Relaxed structures from a DFT study of the gas-phase ligand exchange VCl4 + AlH3 → VHCl3 + AlH2Cl

They can include metastable forms and fragments. Learned potentials proposed many of the starting structures.

A free molecule (4 Cl and 1 V atoms, doublet), relaxed in ωB97X-D3(BJ):
5
pbc="F F F"
V 0 0 0
Cl 0.787 -1.694 -0.997
Cl -2.004 0.356 -0.588
Cl 0.116 -0.404 2.076
Cl 1.1 1.742 -0.491

A free molecule (3 Cl, 1 H and 1 V atoms, doublet), relaxed in ωB97X-D3(BJ):
5
pbc="F F F"
V 0.055 -0.06 -0.073
Cl -1.046 -1.658 -0.898
Cl 0.487 1.667 -1.237
Cl 1.598 -0.437 1.343
H -1.094 0.488 0.865
